Relaxed structures: amorphous Sn35Ge30W20Zn15 oxide

A learned potential made each cell by melting and quenching, and DFT then relaxed it at 0 K.

A cell of the glass, with its volume free (Ge10O68Sn11W7Zn5), relaxed in r2SCAN+rVV10:
101
Lattice="11.1198 0 0 0 11.1198 0 0 0 11.1198" pbc="T T T"
O 2.566 2.03 0.31
O 3.133 5.239 0.327
Ge 4.181 8.932 0.302
Sn 11.048 4.985 0.351
O 2.73 7.788 0.62
Zn 9.901 10.603 0.63
O 7.645 6.395 0.801
O 4.092 10.527 0.898
O 0.224 1.7 1.107
O 9.593 3.836 1.121
O 5.091 1.806 1.263
O 10.419 6.536 1.442
W 3.853 6.276 1.631
O 1.069 4.104 1.743
O 4.859 7.905 1.814
W 8.852 2.371 1.879
O 5.322 5.202 1.912
O 9.011 0.604 1.972
Ge 8.818 6.465 2.114
O 10.602 9.489 2.077
W 1.729 2.428 2.164
O 7.213 2.923 2.32
Sn 4.417 0.32 2.621
O 3.255 3.327 2.647
Sn 5.264 3.357 2.622
O 2.501 0.786 2.729
O 8.365 8.034 2.865
O 2.884 6.151 3.021
Zn 6.417 8.41 2.959
O 8.39 5.323 3.311
O 5.349 9.964 3.53
O 9.392 2.715 3.669
W 9.964 9.102 3.668
O 0.787 2.361 3.839
O 5.126 1.752 3.922
O 10.59 7.437 4.288
O 8.649 10.118 4.275
O 5.852 4.303 4.487
O 0.16 9.979 4.685
Sn 8.112 4.086 4.764
O 5.852 7.52 4.781
O 1.238 5.316 5.144
W 10.772 2.456 5.294
Zn 8.039 0.488 5.4
Zn 5.196 9.531 5.384
O 7.367 2.4 5.585
Ge 0.48 6.846 5.645
O 2.671 11.052 5.573
O 9.866 1.015 5.708
Sn 5.37 2.662 5.734
O 3.262 3.041 5.724
O 3.934 5.754 5.675
O 9.87 3.921 5.831
W 5.769 6.088 5.88
O 1.781 8.106 5.897
Ge 1.445 9.825 5.87
O 7.517 5.594 5.961
O 6.437 10.899 6.016
Ge 2.606 4.678 6.055
O 0.893 2.322 6.589
Sn 2.63 1.383 6.978
O 10.558 6.797 6.973
O 4.661 1.465 7.19
O 5.531 4.188 7.153
O 4.419 9.531 7.172
O 0.98 10.559 7.444
O 5.668 6.882 7.463
O 2.017 4.609 7.667
Sn 5.851 11.031 7.889
O 9.5 9.729 8.184
O 7.738 0.72 8.337
O 7.933 3.626 8.427
O 6.695 9.259 8.441
Sn 4.713 8.223 8.635
Zn 10.471 6.594 8.792
Ge 11.111 9.974 8.776
O 2.425 1.498 8.935
Ge 5.975 3.958 8.865
O 3.196 6.789 8.975
O 10.18 1.969 9.083
W 8.388 2.107 9.274
O 8.526 7.41 9.27
O 0.498 8.377 9.312
Ge 8.216 9.165 9.305
O 4.206 3.664 9.52
Sn 2.566 4.837 9.53
O 4.961 0.06 9.63
O 6.251 2.427 9.717
O 6.434 5.418 9.728
O 3.127 9.206 9.776
O 9.572 5.253 9.999
Ge 2.029 7.761 10.025
O 0.91 3.749 10.104
Sn 0.863 1.747 10.239
O 1.034 6.204 10.171
O 0.184 10.931 10.248
Ge 7.988 6.038 10.258
Sn 4.355 1.727 10.456
O 5.41 8.088 10.475
O 8.413 9.861 10.843
O 8.359 1.961 11.075

A cell of the glass, with its volume free (Ge10O67Sn12W6Zn5), relaxed in r2SCAN+rVV10:
100
Lattice="11.1239 0 0 0 11.1239 0 0 0 11.1239" pbc="T T T"
O 1.942 7.34 0.062
O 2.572 4.674 0.312
Zn 5.862 5.312 0.444
Ge 10.652 7.242 0.516
Zn 10.625 10.361 0.482
O 1.984 10.711 0.477
Sn 0.649 4.218 0.739
O 8.95 7.756 0.672
Ge 5.279 8.173 0.715
O 3.605 1.684 0.751
O 9.145 0.318 1.046
O 0.275 8.736 1.122
Ge 5.299 1.955 1.237
O 6.124 3.572 1.234
Sn 8.229 3.87 1.317
Sn 2.398 8.849 1.276
O 10.135 3.195 1.423
O 6.455 0.649 1.523
W 2.09 1.026 1.624
O 6.366 6.953 1.602
O 11.069 5.904 1.682
O 1.516 2.734 1.796
O 0.306 0.481 2.055
Ge 8.019 7.4 2.145
O 4.213 8.508 2.074
O 8.371 5.487 2.52
Sn 9.796 1.49 2.627
O 7.151 9.155 2.75
O 4.832 2.212 2.966
O 8.123 2.668 2.998
O 2.911 0.463 3.112
O 1.864 9.152 3.228
O 9.208 7.686 3.416
O 5.287 4.855 3.523
O 2.948 6.639 3.518
Sn 10.067 5.897 3.723
O 8.727 0.101 3.946
Zn 6.489 3.401 3.865
O 11.101 4.214 3.861
W 7.065 10.293 4.114
O 5.449 11.054 4.137
W 4.359 6.074 4.425
W 3.926 1.49 4.464
O 10.804 1.573 4.509
O 0.478 6.897 4.6
O 2.555 2.635 4.693
W 1.549 8.287 4.775
O 5.489 7.344 4.917
O 5.234 2.452 5.326
Sn 0.653 3.262 5.43
O 9.112 5.763 5.493
O 7.249 9.295 5.545
O 0.563 9.446 5.647
Sn 9.307 1.083 5.762
O 3.51 0.37 5.868
O 7.337 0.946 5.884
O 7.152 3.791 5.863
O 2.914 7.897 5.924
O 3.757 5.296 5.982
O 9.794 2.995 6.386
Ge 8.705 4.425 6.457
Ge 6.466 2.27 6.696
Zn 6.613 7.856 6.69
O 0.931 4.742 6.789
O 9.773 10.85 7.076
O 1.285 2.184 7.165
Sn 3.733 6.744 7.439
Sn 2.78 0.948 7.638
O 5.005 1.866 7.687
O 5.633 6.656 7.741
O 10.843 8.035 7.752
O 1.529 10.486 7.761
W 11.014 9.784 7.911
O 7.561 2.456 8.087
O 8.681 5.066 8.117
O 8.034 8.07 8.34
O 5.646 9.413 8.366
Sn 1.485 3.907 8.478
O 3.052 8.204 8.614
Zn 9.508 6.868 8.746
O 2.767 5.551 8.854
O 3.653 0.056 9.117
O 3.014 2.613 9.056
Ge 4.064 9.5 9.169
Ge 4.78 2.56 9.298
Ge 7.129 9.175 9.32
Sn 7.581 3.938 9.382
O 7.924 10.739 9.426
O 5.536 4.137 9.466
O 10.693 10.068 9.633
O 0.329 3.555 9.999
O 10.717 6.388 10.137
O 5.653 1.594 10.477
Ge 2.977 6.12 10.565
O 8.223 2.577 10.761
O 7.797 5.182 10.913
O 4.657 6.622 10.879
O 4.067 9.235 10.899
Sn 7.574 0.682 11
O 6.655 8.964 11.007

A cell of the glass, with its volume free (Ge10O70Sn12W7Zn5), relaxed in r2SCAN+rVV10:
104
Lattice="11.2407 0 0 0 11.2407 0 0 0 11.2407" pbc="T T T"
O 5.103 7.869 0.015
Ge 1.282 6.066 0.231
Sn 10.161 7.805 0.21
W 6.7 7.146 0.391
O 7.911 2.433 0.549
O 9.683 9.737 0.546
O 2.951 9.343 0.748
W 9.67 2.802 0.815
Sn 2.48 0.152 0.869
O 1.942 2.081 0.888
O 4.418 4.931 1.029
Sn 6.295 1.266 1.127
O 0.714 7.679 1.21
O 8.562 7.21 1.304
O 9.793 4.257 1.721
O 10.31 1.507 1.802
O 4.244 0.755 1.874
O 1.794 5.478 1.891
Zn 10.482 10.814 2.038
O 6.419 6.957 2.196
O 1.165 10.529 2.183
Sn 2.07 8.658 2.436
O 7.024 0.012 2.492
O 5.715 2.743 2.472
W 3.614 5.11 2.552
O 3.138 3.418 3.031
O 3.454 7.065 2.952
Ge 4.109 1.926 3.239
W 8.123 6.556 3.205
Zn 0.477 6.128 3.268
O 9.88 6.594 3.402
O 7.732 4.814 3.544
O 3.424 9.538 3.608
O 9.536 10.814 3.715
O 0.228 4.337 3.867
O 4.952 5.245 3.858
O 0.905 7.889 3.936
Ge 7.933 0.23 3.981
O 2.744 1.142 4.139
Sn 6.564 3.386 4.265
O 7.939 1.946 4.403
O 7.653 7.563 4.511
O 11.058 1.785 4.671
Ge 2.788 10.727 4.68
O 5.067 2.1 4.779
O 2.506 5.562 4.925
Sn 4.036 7.008 4.964
O 1.164 10.343 5.234
Zn 10.67 0.034 5.318
W 11.08 3.414 5.275
O 7.407 10.465 5.406
O 5.292 8.263 5.805
Sn 0.669 8.474 5.823
O 9.562 4.106 6.021
O 3.878 10.812 6.061
O 6.645 4.226 6.159
O 2.645 8.128 6.156
O 10.13 9.552 6.151
Zn 4.163 1.521 6.378
O 1.282 3.535 6.359
Ge 2.662 4.744 6.493
Ge 8.383 9.505 6.504
O 9.411 0.969 6.672
O 4.358 5.829 6.693
O 3.901 3.431 6.888
O 11.12 7.156 7.049
O 8.238 7.873 7.147
Sn 4.156 9.122 7.199
Ge 5.238 4.509 7.497
Sn 8.241 4.476 7.492
O 0.926 0.426 7.578
O 1.964 5.573 7.896
Ge 9.694 7.372 8.049
O 6.758 1.339 8.073
O 8.17 10.349 8.118
O 3.849 0.972 8.2
W 8.591 1.197 8.2
O 8.983 2.933 8.513
O 6.587 4.267 8.613
O 9.164 5.802 8.567
O 2.622 9.75 8.589
O 4.079 7.598 8.686
O 5.292 9.833 8.777
W 2.075 0.397 8.861
Ge 3.126 6.131 9.07
O 4.323 4.85 9.178
O 2.011 2.26 9.278
Sn 5.409 0.55 9.425
O 9.991 8.467 9.455
O 9.368 0.581 9.744
Sn 3.797 9.007 10.195
Sn 8.476 10.022 10.153
O 7.611 8.24 10.447
O 1.205 11.205 10.409
Zn 5.526 4.066 10.543
O 2.447 7.028 10.468
O 3.797 11.139 10.52
O 10.854 2.971 10.641
O 5.414 2.15 10.735
Ge 1.399 2.959 10.73
O 1.942 4.605 10.652
O 10.873 6.059 10.85
O 6.803 11.09 10.821
O 6.767 5.519 10.993

A cell of the glass, with its volume free (Ge10O68Sn11W7Zn5), relaxed in r2SCAN+rVV10:
101
Lattice="11.1098 0 0 0 11.1098 0 0 0 11.1098" pbc="T T T"
O 3.144 5.51 0.141
O 5.729 10.625 0.081
Sn 4.552 7.053 0.28
O 0.811 1.46 0.42
O 9.627 11.048 0.635
O 5.257 2.428 0.893
W 4.07 3.771 0.928
O 3.313 0.569 1.122
O 0.639 6.318 1.123
Ge 1.658 7.763 1.1
O 6.13 7.878 1.119
Sn 8.563 4.866 1.309
W 10.004 9.429 1.369
O 5.136 5.179 1.464
O 3.274 7.838 1.633
O 8.375 8.65 1.59
O 0.778 9.187 1.648
Sn 5.339 0.506 1.721
O 7.424 3.516 2.113
O 3.056 3.245 2.311
O 10.149 4.354 2.301
O 7.673 6.264 2.562
Zn 2.476 1.321 2.718
O 5.421 9.584 2.748
O 7.007 0.756 2.793
W 6.778 8.011 2.92
O 10.375 7.25 3.068
O 9.983 9.874 3.233
Zn 6.286 4.975 3.316
Sn 0.254 5.509 3.278
O 4.238 0.716 3.519
O 2.204 5.704 3.51
Sn 7.976 2.27 3.624
O 9.936 1.917 3.662
O 5.715 7.101 3.968
O 4.628 4.35 4.071
O 7.636 9.068 4.084
O 1.308 0.828 4.245
O 0.99 3.692 4.215
Ge 4.669 10.264 4.171
Ge 10.384 8.49 4.288
Ge 0.177 2.193 4.709
O 7.183 3.84 4.698
W 2.999 4.448 4.687
O 0.872 8.747 4.871
O 3.4 9.334 4.991
Zn 7.613 10.688 5.266
O 11.052 5.916 5.412
O 7.852 1.46 5.494
O 2.933 2.81 5.58
O 9.397 7.938 5.647
Sn 1.679 10.372 5.557
O 5.69 10.366 5.58
O 3.278 5.568 6.025
O 11.025 2.275 6.459
O 8.769 5.001 6.466
O 3.222 0.177 6.612
Sn 7.115 3.151 6.554
W 9.802 6.38 6.635
O 0.263 10.683 6.884
Sn 4.382 9.611 6.958
O 8.11 9.85 7.01
Zn 4.697 6.227 7.134
O 5.539 2.136 7.169
O 5.584 7.973 7.187
Sn 3.596 2.007 7.341
O 6.141 4.895 7.61
Ge 0.231 1.088 7.741
O 8.144 7.18 7.683
O 2.689 8.837 7.686
O 8.459 2.982 8.004
O 2.919 3.739 8.042
W 7.252 8.686 7.987
O 10.618 6.649 8.26
O 5.74 10.214 8.343
O 1.751 1.569 8.503
O 3.41 6.229 8.704
O 10.208 0.918 9.082
O 4.182 1.111 9.284
Ge 6.126 4.95 9.371
Ge 2.585 8.892 9.447
W 2.705 4.784 9.467
Ge 8.089 2.643 9.64
Ge 5.722 0.289 9.652
O 7.212 1.165 9.718
O 0.906 4.973 9.682
O 7.717 9.009 9.668
O 4.701 4.127 9.942
O 6.097 6.572 10.019
O 1.819 10.347 9.975
O 4.149 8.534 10.092
O 7.346 4.102 10.331
Sn 10.892 6.56 10.288
O 1.56 7.698 10.328
Sn 2.475 1.045 10.464
Ge 10.397 1.251 10.805
O 2.729 3.134 10.753
O 9.334 2.652 10.911
O 9.021 6.08 10.915
Zn 7.689 7.627 10.994
O 10.225 8.416 10.956

A cell of the glass, with its volume free (Ge10O67Sn12W6Zn5), relaxed in r2SCAN+rVV10:
100
Lattice="11.0676 0 0 0 11.0676 0 0 0 11.0676" pbc="T T T"
O 4.471 3.89 0.03
O 10.816 2.898 0.164
Sn 6.519 4.084 0.179
O 9.415 10.158 0.642
Sn 10.204 0.974 0.651
O 4.205 9.168 0.693
O 1.989 10.595 0.677
O 7.23 8.608 0.797
W 7.586 10.315 0.804
Ge 3.289 7.565 1.105
W 3.664 10.87 1.059
O 10.527 5.882 1.155
O 6.445 5.817 1.261
Sn 3.061 4.053 1.451
O 2.286 5.968 1.55
O 5.988 10.988 1.731
O 6.615 3.018 1.833
O 8.4 0.882 1.908
O 3.102 1.715 1.903
O 0.261 0.806 2.244
O 2.13 8.455 2.373
O 9.516 3.103 2.511
O 1.38 3.496 2.484
Sn 10.746 4.579 2.536
O 4.369 7.332 2.584
Ge 7.93 2.422 2.749
Ge 5.417 5.872 2.728
Ge 1.607 1.697 2.885
O 4.372 4.481 2.879
O 3.846 10.283 3.09
Ge 5.604 10.379 3.359
O 6.738 9.071 3.5
W 2.806 8.456 4.037
O 6.427 6.134 4.128
O 10.753 5.287 4.316
O 7.513 2.722 4.42
O 6.005 0.52 4.506
O 1.689 1.477 4.561
O 2.172 6.851 4.581
O 4.401 8.424 4.945
Sn 6.365 7.88 5.031
O 1.726 9.545 5.014
O 9.719 10.92 5.418
Zn 0.12 1.257 5.536
O 8.58 8.253 5.467
O 10.035 2.808 5.739
Ge 10.649 4.555 5.9
O 4.418 2.203 5.982
Ge 8.201 3.032 5.997
O 4.048 5.266 5.975
O 8.802 4.803 6.286
Sn 5.415 0.499 6.352
O 1.29 4.13 6.416
Sn 2.232 6.001 6.421
W 9.392 9.506 6.399
O 6.224 9.566 6.448
Ge 4.704 3.777 6.577
O 6.494 3.989 6.682
O 0.058 6.237 6.681
O 3.599 10.608 6.662
O 7.749 1.541 6.91
O 6.479 7.08 6.914
O 2.466 8.005 7.01
W 2.106 9.766 7.08
O 0.792 0.281 7.167
O 10.908 8.832 7.165
Sn 7.388 5.396 7.833
Ge 6.743 8.638 7.897
O 8.323 9.734 7.871
O 5.618 0.69 8.279
O 4.158 3.726 8.292
Sn 10.424 7.01 8.326
O 2.383 5.767 8.428
O 8.481 6.956 8.443
O 8.479 3.682 8.512
Zn 1.714 3.753 8.455
O 10.993 2.658 8.551
Ge 0.859 1.134 8.77
O 2.094 9.916 8.836
Sn 7.403 1.425 8.909
O 2.395 1.917 8.951
Zn 4.365 1.947 9.323
O 10.741 5.192 9.405
O 5.949 8.517 9.352
O 6.153 5.464 9.482
Sn 3.961 5.26 9.619
O 6.273 2.657 9.883
W 9.768 3.635 9.891
O 0.108 0.169 10.034
O 10.9 7.792 10.007
O 8.999 1.752 10.095
O 7.187 10.89 10.263
Zn 0.973 9.418 10.427
O 2.088 4.504 10.564
O 4.329 0.694 10.788
Zn 6.189 7.3 10.838
O 4.327 6.686 10.937
O 2.068 7.852 10.885
O 8.536 4.37 10.993
Sn 0.944 6.208 10.976

A cell of the glass, with its volume free (Ge10O70Sn12W7Zn5), relaxed in r2SCAN+rVV10:
104
Lattice="11.5945 0 0 0 11.5945 0 0 0 11.5945" pbc="T T T"
O 7.672 6.549 0.098
O 2.989 9.39 0.134
Ge 2.599 5.913 0.226
O 5.441 8.082 0.29
O 2.354 0.574 0.402
W 10.546 9.746 0.451
W 6.629 0.217 0.562
O 8.086 3.745 0.654
O 2.505 4.219 0.717
O 5.503 1.631 0.839
O 10.268 5.278 0.863
O 0.933 2.42 1.043
Sn 6.049 3.604 1.008
Ge 11.258 6.907 1.027
Ge 9.281 2.408 1.12
O 3.115 6.95 1.569
O 11.25 11.496 1.558
O 7.975 1.347 1.728
O 0.503 8.574 1.653
O 5.048 5.162 1.751
Zn 5.111 7.198 1.905
W 1.245 0.556 1.952
Sn 2.486 8.824 2.032
O 9.747 9.619 2.104
O 6.916 10.676 2.056
Ge 1.737 3.464 2.334
O 9.835 2.941 2.682
O 10.668 6.805 2.729
O 4.459 9.237 2.683
O 2.125 10.756 2.737
O 7.668 8.064 2.853
O 3.302 3.175 3.037
O 6.245 3.243 3.032
O 0.7 4.68 2.951
Sn 10.322 4.832 3.087
O 8.239 5.372 3.107
O 1.167 1.742 3.281
Sn 8.447 9.934 3.547
Sn 4.538 4.582 3.649
Zn 11.407 8.408 3.644
Sn 7.339 1.61 3.69
O 5.527 0.576 3.757
O 5.581 6.532 3.878
O 1.903 8.309 3.934
W 5.188 10.397 3.923
W 7.41 6.694 3.959
O 2.917 5.919 4.102
O 8.553 0.152 4.204
O 6.617 9.655 4.668
O 9.951 9.142 4.776
O 9.959 4.691 5.054
O 3.967 10.361 5.177
W 2.065 6.89 5.34
O 0.068 7.034 5.263
O 7.834 2.45 5.376
O 8.203 7.376 5.38
O 4.538 4.194 5.558
Zn 2.095 10.447 5.574
Ge 8.599 3.917 5.816
O 7.151 5.037 5.767
O 1.05 0.273 6.033
O 1.543 5.378 6.344
Sn 10.046 7.723 6.278
O 1.7 8.721 6.347
O 3.547 7.058 6.426
Ge 5.746 4.509 6.75
O 0.882 2.761 7.297
O 9.038 3.758 7.497
O 8.981 6.653 7.617
Sn 0.434 0.658 7.811
O 10.877 8.614 7.824
O 5.747 3.157 7.869
W 1.219 4.357 7.934
Ge 1.004 8.753 7.961
O 11.317 5.41 8.132
O 5.418 5.69 8.113
O 3.062 4.745 8.209
O 10.205 0.692 8.349
Ge 9.568 5.204 8.328
Sn 3.733 6.865 8.458
O 1.246 10.394 8.524
O 1.908 7.569 8.886
Sn 4.693 3.985 9.363
O 5.085 7.986 9.424
O 3.808 10.244 9.507
O 1.462 1.058 9.596
O 1.122 3.916 9.728
O 9.226 4.74 9.94
Zn 9.456 0.762 10.023
O 3.824 2.546 10.327
Sn 2.154 10.843 10.347
O 3.674 5.89 10.416
Zn 6.058 6.654 10.684
O 7.621 0.768 10.808
O 5.994 4.474 10.783
Ge 4.588 9.19 10.761
Sn 1.962 2.545 10.906
O 0.414 10.176 11.051
O 9.324 10.523 11.085
O 5.589 10.637 11.301
O 10.181 1.943 11.367
Ge 8.763 5.28 11.51
O 0.955 6.423 11.534
O 10.269 7.97 11.558
